Relaxed structures from a DFT study of gaseous TaF5(AsH3); name: (arsine)pentafluorotantalum

They can include metastable forms and fragments. An ion may have rearranged or come apart. Learned potentials proposed many of the starting structures.

The neutral form of TaF5(AsH3) (1 As, 5 F, 3 H and 1 Ta atoms, singlet), relaxed in ωB97X-D3(BJ):
10
pbc="F F F"
Ta 0.256 0.031 1.248
F 1.889 -0.684 0.632
F -0.497 -1.694 1.1
F -1.493 0.743 1.263
F 0.605 0.051 3.07
F 0.896 1.745 0.789
As -0.302 -0.03 -1.503
H 0.522 -0.924 -2.379
H -1.669 -0.475 -1.925
H -0.206 1.238 -2.296

The cation of TaF5(AsH3) (1 As, 5 F, 3 H and 1 Ta atoms, charge +1, doublet), relaxed in ωB97X-D3(BJ):
10
pbc="F F F"
Ta 0.938 -1.347 0.994
F 1.767 -1.697 -0.608
F 1.904 -2.617 1.906
F -0.678 -2.136 1.367
F 1.538 0.04 2.039
F -0.098 0.028 0.005
As -1.049 1.694 -1.44
H -1.138 2.515 -2.696
H -2.304 0.909 -1.288
H -0.881 2.609 -0.278

The anion of TaF5(AsH3) (1 As, 5 F, 3 H and 1 Ta atoms, charge -1, doublet), relaxed in ωB97X-D3(BJ):
10
pbc="F F F"
Ta 0.17 0.103 1.159
F 1.632 -1.064 0.685
F -0.984 -1.478 1.53
F -1.398 1.203 0.909
F 0.452 0.3 3.069
F 1.342 1.698 0.92
As -0.229 -0.151 -1.487
H 0.945 -0.442 -2.39
H -1.15 -1.184 -2.122
H -0.78 1.015 -2.273

The neutral form of TaF4(AsH3) (1 As, 4 F, 3 H and 1 Ta atoms, doublet), relaxed in ωB97X-D3(BJ):
9
pbc="F F F"
Ta 0.765 -0.79 0.872
F 2.257 -1.658 1.635
F 0.596 -2.051 -0.526
F -1.019 -0.856 1.566
F 1.286 0.913 1.506
As -0.685 0.797 -0.917
H -1.817 0.182 -1.688
H -1.405 2.002 -0.384
H 0.021 1.46 -2.065

The cation of TaF4(AsH3) (1 As, 4 F, 3 H and 1 Ta atoms, charge +1, singlet), relaxed in ωB97X-D3(BJ):
9
pbc="F F F"
Ta -0.093 -0.598 1.2
F -1.641 -1.242 0.478
F -0.221 -1.404 2.837
F 1.48 -1.355 0.664
F -0.063 1.136 1.775
As 0.1 0.647 -1.302
H 0.103 -0.261 -2.487
H 1.327 1.469 -1.526
H -0.992 1.608 -1.639

The anion of TaF4(AsH3) (1 As, 4 F, 3 H and 1 Ta atoms, charge -1, singlet), relaxed in ωB97X-D3(BJ):
9
pbc="F F F"
Ta 1.059 -1.347 1.018
F 2.164 -1.539 2.568
F 1.598 -3.074 0.394
F -0.056 -1.131 -0.535
F 0.495 0.386 1.623
As -1.765 1.258 -1.327
H -1.039 1.473 -0.023
H -0.496 1.219 -2.148
H -1.96 2.755 -1.57
